Relaxed structures from a DFT study of SiH2N(C(CH3)(NCH(CH3)2))(CH(CH3)2) adsorbed on Ni-terminated δ-Ni2Si(100) (axes b < a < c)

They can include metastable forms and reference structures, such as a clean host or a free molecule. Learned potentials proposed many of the starting structures, and made any amorphous part.

A slab (C8H19N2Ni72Si37), relaxed in rev-vdW-DF2 with the first 48 atoms held:
138
Lattice="13.1821 0 0 -5.6624 11.904 0 0 0 25" pbc="T T F"
Ni -0.02 1.707 6
Ni 10.021 3.691 6
Ni 6.881 5.675 6
Ni 3.74 7.659 6
Ni 0.599 9.643 6
Ni -2.542 11.627 6
Ni 4.464 1.849 6.646
Ni 1.323 3.833 6.646
Ni -1.818 5.817 6.646
Ni 8.223 7.801 6.646
Ni 5.083 9.785 6.646
Ni 1.942 11.769 6.646
Si 8.826 1.8 6.872
Si 5.686 3.784 6.872
Si 2.545 5.768 6.872
Si -0.596 7.752 6.872
Si -3.737 9.736 6.872
Si 6.305 11.72 6.872
Si 2.235 1.8 7.232
Si -0.905 3.784 7.232
Si 9.136 5.768 7.232
Si 5.995 7.752 7.232
Si 2.854 9.736 7.232
Si -0.286 11.72 7.232
Ni 11.055 1.849 7.459
Ni 7.914 3.833 7.459
Ni 4.773 5.817 7.459
Ni 1.632 7.801 7.459
Ni -1.508 9.785 7.459
Ni -4.649 11.769 7.459
Ni 6.571 1.707 8.104
Ni 3.43 3.691 8.104
Ni 0.289 5.675 8.104
Ni -2.851 7.659 8.104
Ni 7.19 9.643 8.104
Ni 4.049 11.627 8.104
Ni 3.47 0.277 8.508
Ni 0.33 2.261 8.508
Ni 10.371 4.245 8.508
Ni 7.23 6.229 8.508
Ni 4.09 8.213 8.508
Ni 0.949 10.197 8.508
Ni 12.169 0.135 9.154
Ni 9.028 2.119 9.154
Ni 5.887 4.103 9.154
Ni 2.747 6.087 9.154
Ni -0.394 8.071 9.154
Ni -3.535 10.055 9.154
Si 7.799 0.188 9.328
Si -1.606 6.134 9.341
Si 8.424 8.116 9.303
Si 5.284 10.104 9.35
Si 4.665 2.173 9.357
Si 1.528 4.156 9.363
Si 1.19 0.142 9.779
Si 11.23 2.135 9.781
Si 8.089 4.111 9.787
Si 4.945 6.094 9.791
Si 1.809 8.079 9.79
Si -1.332 10.063 9.782
Ni 5.555 0.106 9.923
Ni 2.417 2.089 9.926
Ni -0.72 4.073 9.927
Ni 9.325 6.054 9.888
Ni 6.174 8.044 9.908
Ni 3.044 10.026 9.913
Ni 6.891 2.227 10.534
Ni 3.755 4.206 10.54
Ni 0.62 6.193 10.54
Ni 10.026 0.231 10.558
Ni -2.522 8.152 10.558
Ni 7.509 10.131 10.608
Ni 0.016 1.764 11.032
Ni 10.048 3.74 11.04
Ni 6.908 5.721 11.04
Ni 3.765 7.706 11.048
Ni 0.63 9.692 11.036
Ni -2.51 11.68 11.037
Ni 8.205 7.775 11.522
Ni 4.453 1.833 11.587
Ni 1.312 3.819 11.593
Ni -1.829 5.801 11.57
Ni 5.09 9.738 11.611
Ni 1.929 11.758 11.552
Si 6.292 11.687 12.012
Si -3.784 9.665 12.135
Ni 11.034 1.835 12.216
Ni 7.886 3.809 12.219
Si 9.129 5.749 12.19
Ni 4.746 5.779 12.22
Si 6 7.698 12.214
Ni 1.607 7.768 12.229
Si 2.808 9.719 12.205
Ni -1.52 9.761 12.2
Ni -4.651 11.748 12.221
Si 8.769 1.738 12.256
Si 2.234 1.794 12.251
Si 5.631 3.704 12.334
Si -0.917 3.776 12.255
Si 2.491 5.69 12.338
Si -0.649 7.671 12.303
Si -0.291 11.706 12.251
Ni 6.546 1.665 12.901
Ni 3.402 3.65 12.92
Ni 0.255 5.633 12.911
Ni -2.898 7.639 12.914
Ni 4.013 11.583 12.927
Ni 7.15 9.521 13.098
Si 5.303 10.359 14.233
H 7.388 6.684 14.449
H -3.393 7.18 14.541
H 3.99 11.482 14.475
H 0.614 1.322 14.745
H 11.291 1.188 14.829
H -2.928 8.917 15.058
H 4.759 9.259 15.095
N 7.656 9.405 15.053
C -3.45 7.991 15.334
N 6.401 11.281 15.36
H -0.213 2.681 15.53
C 7.409 6.979 15.508
C 0.022 1.611 15.627
C 11.899 0.814 15.676
C 8.264 8.229 15.715
H 6.373 7.15 15.837
C 7.367 10.452 15.816
H 7.828 6.14 16.085
H -2.901 7.528 16.169
H 0.649 1.492 16.522
H 8.261 8.424 16.798
H 10.121 0.509 16.892
C 11.076 1.052 16.944
H 10.854 2.125 17.044
H -4.119 10.427 17.166
C 7.993 10.674 17.169
H -5.31 11.71 17.489
H 11.607 0.728 17.852
H 7.493 10.044 17.922

A slab (C8H19N2Ni72Si37), relaxed in rev-vdW-DF2 with the first 48 atoms held:
138
Lattice="13.1821 0 0 -5.6624 11.904 0 0 0 25" pbc="T T F"
Ni -0.02 1.707 6
Ni 10.021 3.691 6
Ni 6.881 5.675 6
Ni 3.74 7.659 6
Ni 0.599 9.643 6
Ni -2.542 11.627 6
Ni 4.464 1.849 6.646
Ni 1.323 3.833 6.646
Ni -1.818 5.817 6.646
Ni 8.223 7.801 6.646
Ni 5.083 9.785 6.646
Ni 1.942 11.769 6.646
Si 8.826 1.8 6.872
Si 5.686 3.784 6.872
Si 2.545 5.768 6.872
Si -0.596 7.752 6.872
Si -3.737 9.736 6.872
Si 6.305 11.72 6.872
Si 2.235 1.8 7.232
Si -0.905 3.784 7.232
Si 9.136 5.768 7.232
Si 5.995 7.752 7.232
Si 2.854 9.736 7.232
Si -0.286 11.72 7.232
Ni 11.055 1.849 7.459
Ni 7.914 3.833 7.459
Ni 4.773 5.817 7.459
Ni 1.632 7.801 7.459
Ni -1.508 9.785 7.459
Ni -4.649 11.769 7.459
Ni 6.571 1.707 8.104
Ni 3.43 3.691 8.104
Ni 0.289 5.675 8.104
Ni -2.851 7.659 8.104
Ni 7.19 9.643 8.104
Ni 4.049 11.627 8.104
Ni 3.47 0.277 8.508
Ni 0.33 2.261 8.508
Ni 10.371 4.245 8.508
Ni 7.23 6.229 8.508
Ni 4.09 8.213 8.508
Ni 0.949 10.197 8.508
Ni 12.169 0.135 9.154
Ni 9.028 2.119 9.154
Ni 5.887 4.103 9.154
Ni 2.747 6.087 9.154
Ni -0.394 8.071 9.154
Ni -3.535 10.055 9.154
Si 7.798 0.188 9.33
Si -1.606 6.135 9.342
Si 8.425 8.116 9.305
Si 5.283 10.103 9.345
Si 4.665 2.173 9.358
Si 1.528 4.156 9.363
Si 1.192 0.143 9.777
Si 11.23 2.136 9.78
Si 8.089 4.111 9.787
Si 4.945 6.094 9.791
Si 1.808 8.079 9.79
Si -1.332 10.063 9.782
Ni 5.555 0.106 9.924
Ni 2.417 2.09 9.927
Ni -0.719 4.074 9.927
Ni 9.325 6.054 9.891
Ni 6.174 8.043 9.906
Ni 3.042 10.026 9.915
Ni 6.892 2.227 10.534
Ni 3.755 4.205 10.54
Ni 0.619 6.193 10.54
Ni 10.024 0.233 10.557
Ni -2.522 8.153 10.558
Ni 7.511 10.13 10.602
Ni 0.016 1.767 11.031
Ni 10.049 3.742 11.04
Ni 6.909 5.72 11.04
Ni 3.764 7.704 11.047
Ni 0.629 9.692 11.037
Ni -2.508 11.681 11.036
Ni 8.202 7.776 11.524
Ni 4.453 1.833 11.589
Ni 1.313 3.821 11.594
Ni -1.829 5.803 11.572
Ni 5.085 9.739 11.601
Ni 1.932 11.757 11.556
Si 6.292 11.689 11.997
Si -3.786 9.665 12.135
Ni 11.035 1.837 12.216
Ni 7.888 3.808 12.219
Ni 4.746 5.778 12.22
Si 9.129 5.751 12.195
Si 5.994 7.699 12.211
Ni 1.606 7.768 12.228
Si 2.81 9.719 12.21
Ni -1.522 9.762 12.203
Ni -4.65 11.749 12.213
Si 8.77 1.735 12.258
Si 2.234 1.794 12.253
Si 5.632 3.704 12.335
Si -0.917 3.777 12.254
Si 2.492 5.691 12.338
Si -0.65 7.673 12.307
Si -0.29 11.706 12.252
Ni 6.547 1.665 12.901
Ni 3.402 3.65 12.921
Ni 0.256 5.635 12.912
Ni -2.899 7.64 12.916
Ni 4.023 11.58 12.929
Ni 7.136 9.531 13.084
Si 5.336 10.392 14.254
H 7.404 6.722 14.422
H 4.018 11.509 14.479
H -3.39 7.218 14.565
H 11.318 1.25 14.774
H 0.663 1.478 14.82
N 7.667 9.454 15.027
H -2.916 8.933 15.118
H 4.8 9.324 15.158
N 6.468 11.363 15.32
C -3.462 8.015 15.369
H -0.292 2.8 15.513
C 7.385 7.03 15.477
C 11.913 0.888 15.636
C -0.005 1.746 15.654
C 8.243 8.273 15.706
C 7.473 10.567 15.737
H 6.34 7.214 15.764
H 7.774 6.195 16.08
H -2.947 7.531 16.214
H -4.017 11.57 16.538
H 0.554 1.68 16.597
H 10.109 0.498 16.794
H 8.198 8.467 16.789
C 11.044 1.07 16.883
C -4.852 10.954 16.91
H 10.785 2.133 17.001
H -4.411 10.085 17.407
H -5.408 11.54 17.649
H 11.564 0.743 17.796

A slab (C8H19N2Ni72Si37), relaxed in rev-vdW-DF2 with the first 48 atoms held:
138
Lattice="13.1821 0 0 -5.6624 11.904 0 0 0 25" pbc="T T F"
Ni -0.02 1.707 6
Ni 10.021 3.691 6
Ni 6.881 5.675 6
Ni 3.74 7.659 6
Ni 0.599 9.643 6
Ni -2.542 11.627 6
Ni 4.464 1.849 6.646
Ni 1.323 3.833 6.646
Ni -1.818 5.817 6.646
Ni 8.223 7.801 6.646
Ni 5.083 9.785 6.646
Ni 1.942 11.769 6.646
Si 8.826 1.8 6.872
Si 5.686 3.784 6.872
Si 2.545 5.768 6.872
Si -0.596 7.752 6.872
Si -3.737 9.736 6.872
Si 6.305 11.72 6.872
Si 2.235 1.8 7.232
Si -0.905 3.784 7.232
Si 9.136 5.768 7.232
Si 5.995 7.752 7.232
Si 2.854 9.736 7.232
Si -0.286 11.72 7.232
Ni 11.055 1.849 7.459
Ni 7.914 3.833 7.459
Ni 4.773 5.817 7.459
Ni 1.632 7.801 7.459
Ni -1.508 9.785 7.459
Ni -4.649 11.769 7.459
Ni 6.571 1.707 8.104
Ni 3.43 3.691 8.104
Ni 0.289 5.675 8.104
Ni -2.851 7.659 8.104
Ni 7.19 9.643 8.104
Ni 4.049 11.627 8.104
Ni 3.47 0.277 8.508
Ni 0.33 2.261 8.508
Ni 10.371 4.245 8.508
Ni 7.23 6.229 8.508
Ni 4.09 8.213 8.508
Ni 0.949 10.197 8.508
Ni 12.169 0.135 9.154
Ni 9.028 2.119 9.154
Ni 5.887 4.103 9.154
Ni 2.747 6.087 9.154
Ni -0.394 8.071 9.154
Ni -3.535 10.055 9.154
Si 7.799 0.189 9.331
Si -1.608 6.134 9.346
Si 8.428 8.115 9.312
Si 5.283 10.104 9.332
Si 4.665 2.173 9.358
Si 1.527 4.156 9.364
Si 1.19 0.142 9.78
Si 11.229 2.134 9.784
Si 8.09 4.111 9.787
Si 4.946 6.093 9.792
Si 1.808 8.079 9.789
Si -1.331 10.064 9.781
Ni 5.556 0.106 9.924
Ni 2.417 2.089 9.926
Ni -0.72 4.073 9.929
Ni 9.324 6.051 9.902
Ni 6.177 8.044 9.9
Ni 3.041 10.027 9.908
Ni 6.891 2.228 10.536
Ni 3.755 4.206 10.541
Ni 0.619 6.193 10.54
Ni 10.024 0.233 10.562
Ni -2.52 8.158 10.551
Ni 7.509 10.132 10.599
Ni 0.015 1.759 11.033
Ni 10.046 3.741 11.042
Ni 6.907 5.718 11.041
Ni 3.765 7.7 11.045
Ni 0.629 9.691 11.039
Ni -2.511 11.68 11.036
Ni 8.204 7.769 11.532
Ni 4.451 1.829 11.588
Ni 1.31 3.816 11.594
Ni -1.829 5.799 11.576
Ni 5.073 9.747 11.577
Ni 1.935 11.76 11.558
Si 6.288 11.685 12.035
Si -3.788 9.656 12.139
Ni 11.034 1.835 12.219
Ni 7.886 3.809 12.222
Ni 4.745 5.774 12.227
Si 9.131 5.75 12.218
Si 5.982 7.697 12.194
Ni 1.613 7.766 12.227
Si 2.808 9.721 12.203
Ni -1.522 9.763 12.205
Ni -4.651 11.741 12.223
Si 8.772 1.737 12.267
Si 2.231 1.789 12.252
Si 5.629 3.7 12.333
Si -0.918 3.774 12.259
Si 2.49 5.685 12.34
Si -0.64 7.674 12.291
Si -0.288 11.704 12.251
Ni 6.546 1.664 12.902
Ni 3.4 3.644 12.921
Ni 0.255 5.634 12.912
Ni -2.876 7.634 12.911
Ni 4.028 11.578 12.94
Ni 7.104 9.544 13.048
Si 5.278 10.304 14.244
H 7.797 7.267 14.47
H 4.015 11.475 14.492
H -3.109 8.383 14.611
H 0.511 1.193 14.752
H 4.684 9.166 15.018
N 7.56 9.23 14.961
H 11.237 1.042 15.147
C 8.062 7.885 15.342
H 9.919 6.763 15.451
C -3.596 7.811 15.452
N 6.385 11.102 15.451
C 0.06 1.387 15.737
H -0.149 2.466 15.802
C 7.313 10.191 15.839
C 11.934 0.607 15.885
H 6.253 7.358 16.421
H -3.189 8.291 16.355
H 0.802 1.148 16.512
C 7.342 7.25 16.535
H 7.573 6.175 16.556
C 7.928 10.265 17.207
H 10.334 0.203 17.305
C 11.278 0.765 17.259
H -4.386 9.608 17.303
H 11.052 1.827 17.439
H -4.93 11.291 17.416
H 7.64 7.673 17.504
H 7.185 9.995 17.972
H 11.929 0.419 18.075

A slab (C8H19N2Ni72Si37), relaxed in rev-vdW-DF2 with the first 48 atoms held:
138
Lattice="13.1821 0 0 -5.6624 11.904 0 0 0 25" pbc="T T F"
Ni -0.02 1.707 6
Ni 10.021 3.691 6
Ni 6.881 5.675 6
Ni 3.74 7.659 6
Ni 0.599 9.643 6
Ni -2.542 11.627 6
Ni 4.464 1.849 6.646
Ni 1.323 3.833 6.646
Ni -1.818 5.817 6.646
Ni 8.223 7.801 6.646
Ni 5.083 9.785 6.646
Ni 1.942 11.769 6.646
Si 8.826 1.8 6.872
Si 5.686 3.784 6.872
Si 2.545 5.768 6.872
Si -0.596 7.752 6.872
Si -3.737 9.736 6.872
Si 6.305 11.72 6.872
Si 2.235 1.8 7.232
Si -0.905 3.784 7.232
Si 9.136 5.768 7.232
Si 5.995 7.752 7.232
Si 2.854 9.736 7.232
Si -0.286 11.72 7.232
Ni 11.055 1.849 7.459
Ni 7.914 3.833 7.459
Ni 4.773 5.817 7.459
Ni 1.632 7.801 7.459
Ni -1.508 9.785 7.459
Ni -4.649 11.769 7.459
Ni 6.571 1.707 8.104
Ni 3.43 3.691 8.104
Ni 0.289 5.675 8.104
Ni -2.851 7.659 8.104
Ni 7.19 9.643 8.104
Ni 4.049 11.627 8.104
Ni 3.47 0.277 8.508
Ni 0.33 2.261 8.508
Ni 10.371 4.245 8.508
Ni 7.23 6.229 8.508
Ni 4.09 8.213 8.508
Ni 0.949 10.197 8.508
Ni 12.169 0.135 9.154
Ni 9.028 2.119 9.154
Ni 5.887 4.103 9.154
Ni 2.747 6.087 9.154
Ni -0.394 8.071 9.154
Ni -3.535 10.055 9.154
Si -1.604 6.136 9.321
Si 8.425 8.129 9.324
Si 7.81 0.188 9.364
Si 4.669 2.172 9.352
Si 1.528 4.155 9.36
Si 5.278 10.109 9.356
Si -1.313 10.094 9.685
Si 1.195 0.144 9.797
Si 11.232 2.122 9.789
Si 8.096 4.119 9.785
Si 4.942 6.094 9.791
Si 1.789 8.097 9.805
Ni 5.56 0.105 9.932
Ni 2.416 2.086 9.92
Ni -0.723 4.069 9.918
Ni 9.335 6.089 9.894
Ni 6.182 8.041 9.909
Ni 3.032 10.019 9.933
Ni 10.026 0.233 10.537
Ni 6.897 2.217 10.528
Ni 3.755 4.201 10.537
Ni 0.626 6.178 10.53
Ni -2.429 8.26 10.649
Ni 7.49 10.153 10.573
Ni 0.005 1.751 11.046
Ni 10.057 3.736 11.034
Ni 6.9 5.703 11.036
Ni 3.757 7.712 11.036
Ni 0.419 9.636 11.133
Ni -2.474 11.547 11.078
Ni -1.83 5.823 11.543
Ni 4.427 1.804 11.571
Ni 1.296 3.812 11.589
Ni 8.215 7.751 11.57
Ni 5.094 9.764 11.597
Ni 1.896 11.685 11.581
Si -3.705 9.703 12.017
Si 2.213 1.774 12.24
Ni 11.018 1.811 12.213
Si -0.936 3.776 12.242
Ni 7.882 3.768 12.211
Si 9.13 5.683 12.162
Ni 4.742 5.772 12.218
Si 5.939 7.728 12.197
Ni 1.604 7.762 12.216
Ni -4.668 11.741 12.213
Si -0.339 11.656 12.238
Si 8.752 1.681 12.302
Si 5.621 3.684 12.318
Si 2.482 5.679 12.335
Si -0.662 7.724 12.268
Si 2.84 9.692 12.259
Si 6.255 11.637 12.326
Ni 6.523 1.632 12.872
Ni 3.391 3.633 12.901
Ni 0.232 5.652 12.892
Ni -1.56 9.788 12.903
Ni 4.008 11.567 12.898
Ni -2.905 7.566 12.982
Ni 7.244 9.567 12.986
Si 8.237 7.866 14.026
H 4.053 0.76 14.427
H 7.6 9.346 14.543
H 10.516 5.068 14.617
H 0.541 11.136 14.641
H 7.475 6.85 14.809
N -3.29 7.904 14.91
N -1.961 9.881 14.882
H 8.829 5.279 15.171
H -0.856 6.7 15.284
C 3.759 0.425 15.43
H 2.659 0.443 15.477
C 9.883 5.391 15.455
C -2.86 9.15 15.466
C 0.173 10.857 15.639
C -1.349 10.944 15.738
C -2.93 6.798 15.911
H 0.526 9.838 15.855
H 4.154 1.153 16.155
C -1.432 6.848 16.215
H 10.07 4.71 16.299
H 0.622 11.547 16.369
H -1.11 7.798 16.665
H 9.682 7.012 16.833
C -3.514 9.506 16.785
H -3.716 10.582 16.844
H -1.593 10.709 16.785
H -1.174 6.038 16.912
H 8.712 8.975 16.874
H -2.894 9.23 17.652
